Relaxed structures from a DFT study of S substituting for Al at the metastable form of the Σ5 (310)[001] symmetric tilt grain boundary in θ-CuAl2

They can include metastable forms and reference structures, such as a clean host or a free molecule. Learned potentials proposed many of the starting structures, and made any amorphous part.

A periodic cell (111 Al, 56 Cu and 1 S atoms), relaxed in r2SCAN with the first 24 atoms held:
168
Lattice="9.5995 0 0 -2.3999 9.4891 0 0 0 26.8257" pbc="T T T"
Al 3.6 2.923 0.104
Al 8.4 2.923 0.104
Al -1.199 8.609 0.603
Al 3.6 8.609 0.603
Al 1.2 2.203 1.254
Al 6 2.203 1.254
Cu 0.021 4.552 1.333
Cu 2.38 4.552 1.333
Cu 4.82 4.552 1.333
Cu 7.179 4.552 1.333
Al 3.6 0.436 1.421
Al 8.4 0.436 1.421
Al 1.2 6.786 1.358
Al 6 6.786 1.358
Al 1.2 6.831 25.486
Al 6 6.831 25.486
Al 1.2 3.562 25.773
Al 6 3.562 25.773
Cu 0.025 1.041 26.032
Cu 2.376 1.041 26.032
Cu 4.824 1.041 26.032
Cu 7.175 1.041 26.032
Al -1.199 5.928 26.422
Al 3.6 5.928 26.422
Al 3.594 2.867 2.878
Al 8.392 2.868 2.878
Al -1.205 6.114 2.879
Al 3.598 6.116 2.874
Cu -0.003 8.335 2.978
Cu 2.398 8.333 2.972
Cu 4.799 8.336 2.973
Cu 7.199 8.334 2.981
Al 1.191 1 3.533
Al 5.995 0.998 3.538
Al 1.194 4.288 3.552
Al 5.996 4.296 3.552
Al 1.191 6.751 4.613
Al 5.996 6.754 4.629
Al 3.593 0.354 4.722
Al 8.394 0.356 4.725
Cu -0.013 2.625 5.068
Cu 2.391 2.62 5.059
Cu 4.79 2.631 5.06
Cu 7.192 2.629 5.063
Al -1.21 4.885 5.292
Al 3.585 4.883 5.286
Al -1.207 8.095 5.29
Al 3.594 8.088 5.264
Al 1.18 0.999 6.609
Al 5.989 0.981 6.571
Al 1.183 4.23 6.639
Al 5.995 4.245 6.635
Cu -0.016 6.465 6.873
Cu 2.381 6.494 6.852
Cu 4.783 6.488 6.874
Cu 7.185 6.481 6.889
Al 1.173 8.714 7.168
Al 5.988 8.725 7.163
Al 3.582 2.387 7.266
Al 8.39 2.391 7.291
Al 3.582 4.848 8.38
Al 8.366 4.832 8.463
Al -1.224 8.059 8.454
Al 3.584 8.062 8.468
Cu 4.783 0.771 8.801
Cu 7.18 0.774 8.829
Cu -0.022 0.774 8.882
Cu 2.375 0.774 8.866
Al 1.151 3.027 9.038
Al 6.021 3.043 9.006
Al 1.164 6.216 9.09
Al 5.973 6.215 9.118
Al 3.609 2.42 10.241
Al 8.334 2.318 10.432
Al 1.183 8.606 10.367
Al 5.952 8.625 10.403
Cu 2.356 4.621 10.549
Cu 4.757 4.572 10.646
Cu -0.035 4.501 10.705
Cu 7.181 4.567 10.75
Al -1.211 6.822 10.769
Al 3.524 6.872 10.84
Al 1.209 0.403 11.07
Al 5.943 0.501 11.056
Al 5.931 2.918 12.165
Al 5.895 6.069 12.233
Al 1.202 5.803 12.381
Cu -0.018 8.221 12.593
Cu 2.336 8.401 12.617
Cu 4.785 8.446 12.633
Al 3.426 3.97 12.695
Cu 7.156 8.414 12.653
S 2.309 1.929 12.757
Al 8.524 3.428 12.935
Al -1.278 6.363 13.4
Al 3.556 6.601 13.606
Al 8.382 0.836 14.017
Al 3.514 0.484 14.208
Cu -0.026 4.796 14.706
Cu 4.756 4.793 14.653
Cu 7.125 4.785 14.684
Cu 2.329 4.876 14.747
Al 5.995 7.146 14.667
Al 1.088 7.15 14.683
Al 1.109 2.607 14.773
Al 5.984 2.591 14.824
Al -1.304 8.846 14.928
Al 3.609 9.001 14.854
Al 3.525 3.308 16.286
Al 8.328 3.317 16.341
Al -1.244 6.456 16.277
Al 3.552 6.527 16.295
Cu -0.046 1.091 16.405
Cu 2.337 1.078 16.403
Cu 4.741 1.097 16.383
Cu 7.163 1.082 16.413
Al 5.946 5.123 16.922
Al 1.152 8.417 16.928
Al 5.964 8.421 16.929
Al 1.149 5.132 16.97
Al 5.961 2.69 18.05
Al 1.164 2.687 18.056
Al -1.241 9.065 18.136
Al 3.554 9.08 18.127
Cu -0.039 6.81 18.473
Cu 2.367 6.816 18.47
Cu 4.765 6.811 18.457
Cu 7.165 6.803 18.461
Al 3.561 1.393 18.694
Al 8.361 1.391 18.709
Al 3.574 4.565 18.691
Al 8.364 4.574 18.72
Al 1.183 8.49 19.958
Al 5.982 8.479 19.958
Al 1.175 5.25 20.085
Al 5.972 5.249 20.075
Cu -0.017 3.017 20.314
Cu 2.382 3.029 20.316
Cu 4.78 3.022 20.304
Cu 7.18 3.027 20.326
Al 1.193 0.791 20.539
Al 5.988 0.793 20.534
Al -1.221 7.082 20.689
Al 3.578 7.089 20.686
Al 3.591 1.461 21.892
Al 8.387 1.459 21.895
Al 3.594 4.68 21.897
Al 8.396 4.674 21.903
Cu -0.013 8.741 22.184
Cu 4.787 8.741 22.18
Cu 7.199 8.747 22.184
Cu 2.399 8.751 22.183
Al 5.997 6.499 22.449
Al 1.199 6.502 22.46
Al 1.193 3.353 22.569
Al 5.992 3.353 22.569
Al 1.199 0.922 23.758
Al 5.996 0.923 23.756
Al -1.202 7.264 23.871
Al 3.599 7.271 23.872
Al 3.6 2.693 24.24
Al 8.399 2.692 24.243
Cu -0.007 5.008 24.17
Cu 2.408 5.009 24.167
Cu 4.793 5.012 24.165
Cu 7.207 5.009 24.17
Al 1.197 9.144 24.343
Al 5.995 9.145 24.342

A periodic cell (111 Al, 56 Cu and 1 S atoms), relaxed in r2SCAN with the first 24 atoms held:
168
Lattice="9.5995 0 0 -2.3999 9.4891 0 0 0 26.8257" pbc="T T T"
Al 3.6 2.923 0.104
Al 8.4 2.923 0.104
Al -1.199 8.609 0.603
Al 3.6 8.609 0.603
Al 1.2 2.203 1.254
Al 6 2.203 1.254
Cu 0.021 4.552 1.333
Cu 2.38 4.552 1.333
Cu 4.82 4.552 1.333
Cu 7.179 4.552 1.333
Al 3.6 0.436 1.421
Al 8.4 0.436 1.421
Al 1.2 6.786 1.358
Al 6 6.786 1.358
Al 1.2 6.831 25.486
Al 6 6.831 25.486
Al 1.2 3.562 25.773
Al 6 3.562 25.773
Cu 0.025 1.041 26.032
Cu 2.376 1.041 26.032
Cu 4.824 1.041 26.032
Cu 7.175 1.041 26.032
Al -1.199 5.928 26.422
Al 3.6 5.928 26.422
Al 3.588 2.869 2.879
Al 8.387 2.869 2.877
Al -1.204 6.12 2.873
Al 3.598 6.122 2.867
Cu -0.005 8.344 2.973
Cu 2.396 8.34 2.972
Cu 4.794 8.345 2.969
Cu 7.196 8.339 2.978
Al 1.187 1.009 3.538
Al 5.986 1.012 3.541
Al 1.19 4.297 3.55
Al 5.992 4.298 3.55
Al 1.181 6.766 4.614
Al 5.989 6.767 4.617
Al 3.585 0.37 4.721
Al 8.389 0.373 4.715
Cu -0.024 2.646 5.065
Cu 2.38 2.64 5.065
Cu 4.779 2.649 5.065
Cu 7.183 2.642 5.069
Al -1.224 4.907 5.279
Al 3.574 4.899 5.29
Al -1.213 8.102 5.279
Al 3.585 8.114 5.261
Al 1.169 1.001 6.583
Al 5.964 1.006 6.585
Al 1.166 4.252 6.649
Al 5.98 4.253 6.653
Cu 2.367 6.519 6.845
Cu 4.772 6.515 6.847
Cu -0.03 6.487 6.874
Cu 7.17 6.496 6.877
Al 1.156 8.743 7.165
Al 5.97 8.745 7.157
Al 3.567 2.414 7.275
Al 8.371 2.424 7.29
Al 3.56 4.886 8.371
Al 3.56 8.11 8.43
Al 8.357 4.858 8.461
Al -1.233 8.086 8.454
Cu -0.042 0.789 8.824
Cu 2.361 0.801 8.844
Cu 4.755 0.809 8.845
Cu 7.163 0.806 8.82
Al 1.129 3.029 9.063
Al 5.981 3.042 9.069
Al 1.151 6.265 9.088
Al 5.971 6.27 9.09
Al 3.554 2.407 10.363
Al 1.158 8.661 10.392
Al 5.951 8.666 10.391
Al 8.355 2.327 10.451
Cu 2.348 4.64 10.558
Cu 4.751 4.657 10.569
Cu -0.062 4.56 10.722
Cu 7.168 4.577 10.736
Al -1.237 6.888 10.784
Al 3.539 6.911 10.761
Al 1.125 0.52 11.071
Al 5.986 0.521 11.068
Al 1.318 3.011 12.188
Al 5.801 3.009 12.176
Al 1.178 6.062 12.198
Al 5.927 6.124 12.159
Cu -0.04 8.375 12.618
Cu 2.349 8.371 12.629
Cu 4.76 8.419 12.643
Cu 7.132 8.427 12.641
S 3.566 2.367 12.753
Al 8.349 3.264 13.095
Al -1.26 6.422 13.416
Al 3.56 6.371 13.398
Al 8.345 0.724 14.128
Al 3.555 0.515 14.198
Al 5.943 7.126 14.641
Cu -0.04 4.806 14.682
Cu 2.325 4.796 14.709
Cu 4.77 4.794 14.721
Cu 7.131 4.809 14.688
Al 1.154 7.104 14.654
Al 1.072 2.607 14.938
Al 6.033 2.604 14.941
Al -1.278 8.904 14.871
Al 3.577 8.892 14.874
Al 3.546 3.275 16.281
Al 8.353 3.291 16.345
Al -1.239 6.497 16.27
Al 3.555 6.468 16.264
Cu 2.353 1.043 16.399
Cu 4.755 1.046 16.4
Cu -0.051 1.04 16.466
Cu 7.161 1.033 16.464
Al 1.143 5.11 16.94
Al 5.969 5.113 16.943
Al 1.156 8.371 16.915
Al 5.963 8.376 16.917
Al 1.168 2.667 18.056
Al 5.965 2.667 18.055
Al 3.55 9.034 18.142
Al -1.23 9.04 18.152
Cu -0.032 6.788 18.469
Cu 2.371 6.779 18.465
Cu 4.764 6.792 18.467
Cu 7.167 6.788 18.463
Al 3.566 1.374 18.695
Al 8.366 1.367 18.74
Al 3.573 4.538 18.679
Al 8.374 4.554 18.7
Al 1.182 8.464 19.958
Al 5.983 8.454 19.971
Al 1.181 5.231 20.081
Al 5.969 5.232 20.074
Cu -0.017 3.009 20.32
Cu 2.382 3.009 20.315
Cu 4.781 3.004 20.309
Cu 7.181 3.017 20.322
Al 1.188 0.776 20.544
Al 5.99 0.776 20.539
Al -1.219 7.072 20.688
Al 3.579 7.074 20.69
Al 3.589 1.446 21.895
Al 8.388 1.443 21.892
Al 3.594 4.662 21.898
Al 8.395 4.668 21.903
Cu -0.013 8.729 22.188
Cu 2.399 8.736 22.184
Cu 4.786 8.728 22.188
Cu 7.199 8.733 22.191
Al 1.198 6.49 22.459
Al 5.998 6.487 22.453
Al 1.192 3.344 22.568
Al 5.994 3.343 22.568
Al 1.198 0.916 23.758
Al 5.998 0.916 23.759
Al -1.203 7.261 23.881
Al 3.599 7.265 23.881
Al 3.6 2.685 24.241
Al 8.402 2.684 24.24
Cu -0.006 5.004 24.17
Cu 2.409 5.002 24.167
Cu 4.793 5.003 24.168
Cu 7.207 5.002 24.168
Al 1.199 9.144 24.344
Al 5.995 9.142 24.346

A periodic cell (111 Al, 56 Cu and 1 S atoms), relaxed in r2SCAN with the first 24 atoms held:
168
Lattice="9.5995 0 0 -2.3999 9.4891 0 0 0 26.8257" pbc="T T T"
Al 3.6 2.923 0.104
Al 8.4 2.923 0.104
Al -1.199 8.609 0.603
Al 3.6 8.609 0.603
Al 1.2 2.203 1.254
Al 6 2.203 1.254
Cu 0.021 4.552 1.333
Cu 2.38 4.552 1.333
Cu 4.82 4.552 1.333
Cu 7.179 4.552 1.333
Al 3.6 0.436 1.421
Al 8.4 0.436 1.421
Al 1.2 6.786 1.358
Al 6 6.786 1.358
Al 1.2 6.831 25.486
Al 6 6.831 25.486
Al 1.2 3.562 25.773
Al 6 3.562 25.773
Cu 0.025 1.041 26.032
Cu 2.376 1.041 26.032
Cu 4.824 1.041 26.032
Cu 7.175 1.041 26.032
Al -1.199 5.928 26.422
Al 3.6 5.928 26.422
Al 3.585 2.869 2.876
Al 8.389 2.865 2.872
Al -1.204 6.11 2.876
Al 3.601 6.104 2.884
Cu -0.007 8.331 2.975
Cu 2.394 8.317 2.977
Cu 4.796 8.328 2.969
Cu 7.194 8.326 2.977
Al 1.185 0.993 3.527
Al 5.986 0.982 3.527
Al 5.991 4.282 3.547
Al 1.188 4.284 3.552
Al 1.175 6.742 4.63
Al 5.989 6.737 4.622
Al 3.587 0.343 4.714
Al 8.387 0.345 4.714
Cu -0.022 2.622 5.055
Cu 2.38 2.612 5.066
Cu 4.775 2.615 5.051
Cu 7.183 2.613 5.051
Al -1.215 4.875 5.288
Al 3.574 4.866 5.285
Al 3.585 8.05 5.267
Al -1.214 8.074 5.28
Al 5.964 0.955 6.537
Al 1.163 0.98 6.579
Al 5.972 4.222 6.615
Al 1.171 4.202 6.666
Cu 2.372 6.438 6.886
Cu 4.77 6.434 6.875
Cu -0.026 6.461 6.889
Cu 7.171 6.456 6.875
Al 1.162 8.689 7.143
Al 5.972 8.681 7.137
Al 3.567 2.39 7.276
Al 8.367 2.39 7.261
Al 8.366 4.822 8.437
Al 3.572 8.037 8.429
Al 3.539 4.806 8.49
Al -1.237 8.039 8.459
Cu 4.754 0.737 8.768
Cu 7.164 0.747 8.755
Cu -0.05 0.762 8.812
Cu 2.354 0.784 8.835
Al 5.929 3.001 8.976
Al 1.142 3.031 9.088
Al 5.948 6.133 9.105
Al 1.169 6.18 9.12
Al 8.329 2.321 10.337
Al 5.943 8.534 10.315
Al 1.164 8.626 10.344
Al 3.589 2.306 10.383
Cu 4.728 4.508 10.746
Cu 7.135 4.487 10.664
Cu -0.062 4.588 10.711
Cu 2.341 4.491 10.816
Al -1.344 6.814 10.801
Al 3.62 6.822 10.767
Al 1.11 0.298 10.941
Al 5.982 0.315 10.924
Al 5.943 2.649 11.979
Al 1.113 6.355 11.973
Al 5.977 5.918 12.354
S -0.214 1.823 12.557
Cu 7.122 8.312 12.592
Cu 4.768 8.359 12.622
Cu -0.033 8.539 12.647
Cu 2.346 8.468 12.644
Al 1.163 3.674 12.889
Al 8.1 3.889 12.873
Al 3.71 3.447 13.047
Al 3.507 6.419 13.415
Al -1.201 6.59 13.57
Al 3.561 0.845 14.089
Al 8.401 0.494 14.283
Al 1.189 7.167 14.625
Al 5.985 2.671 14.705
Cu -0.022 4.868 14.722
Al 5.922 7.206 14.694
Cu 2.347 4.792 14.756
Cu 4.779 4.901 14.772
Cu 7.145 4.937 14.826
Al 3.521 8.973 14.849
Al -1.153 8.989 14.935
Al 8.436 3.345 16.326
Al -1.213 6.584 16.302
Al 3.559 6.57 16.271
Cu 0 1.103 16.441
Cu 2.393 1.125 16.442
Cu 4.788 1.138 16.388
Cu 7.187 1.164 16.372
Al 3.59 3.34 16.359
Al 1.163 5.175 16.944
Al 1.185 8.446 16.903
Al 5.958 5.179 17.003
Al 5.976 8.464 16.954
Al 1.193 2.711 18.036
Al 5.994 2.716 18.055
Al -1.21 9.1 18.148
Al 3.574 9.118 18.118
Cu -0.02 6.841 18.474
Cu 2.38 6.845 18.461
Cu 7.182 6.84 18.489
Cu 4.775 6.865 18.477
Al 3.595 1.41 18.707
Al 8.388 1.415 18.697
Al 3.593 4.625 18.736
Al 8.376 4.604 18.726
Al 1.193 8.506 19.963
Al 5.989 8.513 19.973
Al 1.184 5.278 20.08
Al 5.983 5.276 20.092
Cu -0.004 3.044 20.307
Cu 4.794 3.045 20.321
Cu 7.192 3.046 20.324
Cu 2.392 3.052 20.308
Al 5.995 0.814 20.536
Al 1.197 0.818 20.551
Al -1.207 7.108 20.697
Al 3.586 7.103 20.694
Al 3.597 1.478 21.891
Al 8.397 1.478 21.896
Al 3.6 4.699 21.901
Al 8.403 4.695 21.9
Cu -0.007 8.763 22.184
Cu 2.404 8.763 22.187
Cu 4.788 8.763 22.188
Cu 7.203 8.763 22.191
Al 1.197 6.517 22.459
Al 5.995 6.519 22.464
Al 1.198 3.366 22.564
Al 5.997 3.364 22.573
Al 1.199 0.935 23.759
Al 6 0.935 23.761
Al -1.195 7.279 23.875
Al 3.598 7.278 23.874
Al 3.602 2.701 24.243
Al 8.405 2.702 24.243
Cu -0.005 5.018 24.17
Cu 2.409 5.016 24.166
Cu 4.795 5.018 24.172
Cu 7.209 5.018 24.169
Al 1.197 9.148 24.344
Al 5.998 9.149 24.346

A periodic cell (112 Al and 56 Cu atoms), relaxed in r2SCAN with the first 24 atoms held:
168
Lattice="9.5995 0 0 -2.3999 9.4891 0 0 0 26.8257" pbc="T T T"
Al 3.6 2.923 0.104
Al 8.4 2.923 0.104
Al -1.199 8.609 0.603
Al 3.6 8.609 0.603
Al 1.2 2.203 1.254
Al 6 2.203 1.254
Cu 0.021 4.552 1.333
Cu 2.38 4.552 1.333
Cu 4.82 4.552 1.333
Cu 7.179 4.552 1.333
Al 3.6 0.436 1.421
Al 8.4 0.436 1.421
Al 1.2 6.786 1.358
Al 6 6.786 1.358
Al 1.2 6.831 25.486
Al 6 6.831 25.486
Al 1.2 3.562 25.773
Al 6 3.562 25.773
Cu 0.025 1.041 26.032
Cu 2.376 1.041 26.032
Cu 4.824 1.041 26.032
Cu 7.175 1.041 26.032
Al -1.199 5.928 26.422
Al 3.6 5.928 26.422
Al 3.589 2.87 2.872
Al 8.387 2.868 2.866
Al -1.204 6.112 2.873
Al 3.597 6.112 2.872
Cu -0.005 8.331 2.973
Cu 2.394 8.325 2.974
Cu 4.793 8.329 2.962
Cu 7.197 8.327 2.97
Al 1.19 0.992 3.526
Al 5.982 0.989 3.525
Al 1.19 4.29 3.545
Al 5.991 4.293 3.543
Al 1.181 6.746 4.624
Al 5.99 6.754 4.621
Al 3.588 0.351 4.713
Al 8.385 0.355 4.69
Cu -0.02 2.627 5.042
Cu 4.776 2.628 5.049
Cu 7.18 2.625 5.041
Cu 2.383 2.621 5.052
Al -1.219 4.884 5.285
Al 3.577 4.878 5.279
Al -1.214 8.081 5.273
Al 3.587 8.064 5.265
Al 5.96 0.967 6.531
Al 1.182 0.983 6.564
Al 1.179 4.229 6.628
Al 5.973 4.23 6.623
Cu 4.772 6.446 6.873
Cu -0.024 6.474 6.876
Cu 2.373 6.459 6.877
Cu 7.173 6.474 6.874
Al 1.164 8.698 7.148
Al 5.976 8.694 7.109
Al 8.376 2.392 7.231
Al 3.569 2.395 7.273
Al -1.224 4.856 8.416
Al 3.568 8.032 8.441
Al 3.549 4.824 8.474
Al -1.229 8.049 8.47
Cu 7.168 0.733 8.717
Cu 4.759 0.747 8.779
Cu -0.018 0.763 8.783
Cu 2.362 0.779 8.849
Al 5.905 3.016 8.982
Al 1.211 3.055 9.025
Al 1.176 6.21 9.128
Al 5.946 6.17 9.103
Al 8.35 2.501 10.058
Al 6.016 8.582 10.311
Al 3.573 2.307 10.413
Al 1.133 8.619 10.393
Cu 7.138 4.585 10.648
Cu -0.036 4.586 10.678
Cu 2.358 4.524 10.765
Cu 4.735 4.527 10.757
Al 3.565 6.841 10.796
Al -1.24 6.875 10.846
Al 5.982 0.304 10.908
Al 1.21 0.663 11.113
Al 6.009 2.682 11.947
Al 1.126 6.105 12.228
Al 8.372 1.192 12.25
Al 5.998 6.017 12.304
Al 1.118 3.123 12.628
Cu -0.007 8.498 12.649
Cu 7.17 8.479 12.639
Cu 2.354 8.435 12.65
Cu 4.791 8.415 12.652
Al 8.205 3.843 12.814
Al 3.709 3.45 13.006
Al 3.56 6.457 13.457
Al -1.232 6.61 13.592
Al 3.573 0.86 14.082
Al 8.386 0.35 14.604
Cu 2.32 4.746 14.598
Cu -0.006 4.788 14.614
Al 5.995 2.631 14.727
Al 5.919 7.132 14.742
Al 1.193 7.151 14.671
Cu 4.774 4.864 14.763
Cu 7.154 4.895 14.781
Al 3.462 8.926 14.93
Al -1.098 9 14.949
Al 3.536 3.331 16.309
Al 8.428 3.33 16.313
Al -1.206 6.525 16.307
Al 3.545 6.498 16.28
Cu 4.773 1.138 16.421
Cu 2.39 1.106 16.467
Cu 7.156 1.159 16.507
Cu 0.009 1.1 16.559
Al 1.167 5.134 16.878
Al 1.185 8.429 16.935
Al 5.968 5.144 16.987
Al 5.975 8.452 17.014
Al 1.195 2.718 18.063
Al 5.977 2.724 18.094
Al -1.193 9.065 18.188
Al 3.556 9.082 18.16
Cu -0.013 6.797 18.471
Cu 2.378 6.8 18.462
Cu 4.774 6.833 18.483
Cu 7.185 6.819 18.49
Al 3.588 1.397 18.731
Al 3.589 4.583 18.714
Al 8.381 4.578 18.725
Al 8.379 1.404 18.771
Al 1.196 8.474 19.969
Al 5.991 8.482 19.998
Al 1.189 5.257 20.088
Al 5.983 5.26 20.091
Cu -0.004 3.036 20.329
Cu 2.392 3.034 20.322
Cu 4.791 3.034 20.333
Cu 7.191 3.044 20.35
Al 1.197 0.805 20.573
Al 5.998 0.806 20.561
Al -1.205 7.098 20.698
Al 3.585 7.086 20.7
Al 3.598 1.462 21.902
Al 8.398 1.464 21.91
Al 3.6 4.687 21.908
Al 8.403 4.691 21.911
Cu -0.005 8.747 22.192
Cu 2.405 8.749 22.194
Cu 4.789 8.746 22.202
Cu 7.205 8.749 22.207
Al 1.201 6.504 22.461
Al 5.997 6.508 22.465
Al 1.198 3.359 22.576
Al 5.997 3.355 22.586
Al 1.199 0.927 23.763
Al 5.999 0.926 23.764
Al -1.193 7.271 23.883
Al 3.598 7.271 23.882
Al 3.602 2.696 24.245
Al 8.402 2.698 24.248
Cu -0.005 5.014 24.174
Cu 2.41 5.011 24.172
Cu 4.795 5.014 24.174
Cu 7.209 5.013 24.173
Al 1.199 9.144 24.348
Al 5.997 9.147 24.355

A periodic cell (111 Al, 56 Cu and 1 S atoms), relaxed in r2SCAN with the first 24 atoms held:
168
Lattice="9.5995 0 0 -2.3999 9.4891 0 0 0 26.8257" pbc="T T T"
Al 3.6 2.923 0.104
Al 8.4 2.923 0.104
Al -1.199 8.609 0.603
Al 3.6 8.609 0.603
Al 1.2 2.203 1.254
Al 6 2.203 1.254
Cu 0.021 4.552 1.333
Cu 2.38 4.552 1.333
Cu 4.82 4.552 1.333
Cu 7.179 4.552 1.333
Al 3.6 0.436 1.421
Al 8.4 0.436 1.421
Al 1.2 6.786 1.358
Al 6 6.786 1.358
Al 1.2 6.831 25.486
Al 6 6.831 25.486
Al 1.2 3.562 25.773
Al 6 3.562 25.773
Cu 0.025 1.041 26.032
Cu 2.376 1.041 26.032
Cu 4.824 1.041 26.032
Cu 7.175 1.041 26.032
Al -1.199 5.928 26.422
Al 3.6 5.928 26.422
Al 3.583 2.869 2.877
Al 8.378 2.869 2.877
Al -1.202 6.12 2.869
Al 3.597 6.117 2.872
Cu -0.009 8.341 2.965
Cu 2.392 8.334 2.972
Cu 4.789 8.342 2.972
Cu 7.189 8.332 2.967
Al 1.177 1.002 3.531
Al 5.972 1.008 3.532
Al 1.187 4.296 3.548
Al 5.978 4.295 3.552
Al 1.179 6.759 4.612
Al 5.966 6.76 4.614
Al 3.576 0.365 4.707
Al 8.375 0.37 4.705
Cu -0.037 2.641 5.054
Cu 2.371 2.632 5.062
Cu 4.761 2.641 5.068
Cu 7.162 2.631 5.064
Al 3.569 4.888 5.292
Al 8.359 4.889 5.273
Al -1.223 8.084 5.255
Al 3.576 8.1 5.272
Al 1.141 0.988 6.549
Al 5.938 1 6.583
Al 1.155 4.242 6.627
Al 5.965 4.239 6.659
Cu -0.04 6.468 6.859
Cu 2.354 6.478 6.856
Cu 4.753 6.497 6.867
Cu 7.158 6.49 6.85
Al 1.153 8.718 7.133
Al 5.931 8.743 7.14
Al 3.549 2.408 7.296
Al 8.342 2.432 7.275
Al 3.561 4.877 8.444
Al 8.344 4.856 8.433
Al -1.253 8.095 8.392
Al 3.534 8.102 8.416
Cu -0.076 0.799 8.768
Cu 2.344 0.773 8.757
Cu 4.712 0.793 8.812
Cu 7.096 0.873 8.856
Al 1.208 3.01 9.009
Al 5.799 3.083 9.098
Al 1.154 6.215 9.092
Al 5.956 6.342 9.056
Al 8.347 2.411 10.348
Al 1.147 8.647 10.345
Al 5.907 8.812 10.374
Cu 2.353 4.551 10.635
Cu 7.144 4.643 10.641
Cu -0.062 4.564 10.706
Cu 4.725 4.761 10.679
Al -1.09 6.901 10.722
Al 3.404 6.924 10.755
Al 1.176 0.332 10.923
Al 5.829 0.457 11.018
Al 5.951 6.569 11.761
Al 1.179 2.703 11.879
Al 1.189 5.921 12.335
Cu 2.332 8.292 12.646
Cu -0.024 8.354 12.641
Al 3.37 3.757 12.734
Al 6.019 4.024 12.667
Cu 7.161 8.492 12.665
Cu 4.748 8.556 12.67
S 4.893 1.914 12.771
Al 8.507 3.292 13.072
Al -1.307 6.34 13.323
Al 3.665 6.454 13.444
Al 8.383 0.763 14.146
Al 3.607 0.431 14.29
Al 6.001 7.084 14.574
Al 1.191 2.588 14.692
Cu 7.183 4.74 14.748
Cu 0.01 4.844 14.711
Cu 2.376 4.832 14.733
Cu 4.791 4.774 14.749
Al 1.16 7.117 14.69
Al -1.27 8.883 14.883
Al 6.015 2.56 14.986
Al 3.639 8.843 14.979
Al 3.578 3.285 16.338
Al -1.222 6.486 16.256
Al 3.607 6.468 16.281
Cu 0.004 1.074 16.418
Cu 2.386 1.085 16.384
Al 8.457 3.295 16.361
Cu 4.795 1.042 16.476
Cu 7.209 1.054 16.478
Al 1.188 8.398 16.942
Al 5.996 8.371 16.868
Al 1.185 5.12 16.96
Al 5.991 5.114 16.975
Al 1.204 2.672 18.065
Al 6.004 2.675 18.093
Al -1.215 9.059 18.131
Al 3.6 9.037 18.168
Cu -0.008 6.809 18.468
Cu 2.396 6.786 18.473
Cu 4.794 6.795 18.469
Cu 7.196 6.8 18.453
Al 3.596 1.374 18.725
Al 8.408 1.372 18.736
Al 3.596 4.553 18.722
Al 8.404 4.572 18.73
Al 1.203 8.464 19.971
Al 6.001 8.463 19.965
Al 1.196 5.238 20.085
Al 5.995 5.245 20.088
Cu 0.006 3.016 20.329
Cu 2.402 3.011 20.329
Cu 4.803 3.013 20.336
Cu 7.203 3.021 20.332
Al 1.203 0.78 20.541
Al 6.007 0.785 20.555
Al -1.204 7.079 20.687
Al 3.604 7.075 20.697
Al 3.603 1.446 21.906
Al 8.407 1.449 21.901
Al 3.609 4.672 21.906
Al 8.406 4.679 21.905
Cu -0.002 8.736 22.188
Cu 2.411 8.733 22.193
Cu 4.799 8.737 22.189
Cu 7.211 8.736 22.191
Al 1.205 6.494 22.458
Al 6.002 6.496 22.458
Al 1.202 3.348 22.578
Al 6.006 3.35 22.581
Al 1.204 0.917 23.76
Al 6.003 0.917 23.761
Al -1.193 7.268 23.883
Al 3.609 7.264 23.881
Al 3.607 2.691 24.245
Al 8.402 2.691 24.243
Cu -0.002 5.008 24.173
Cu 2.412 5.006 24.171
Cu 4.798 5.01 24.174
Cu 7.213 5.01 24.171
Al 1.202 9.144 24.348
Al 6.001 9.143 24.346
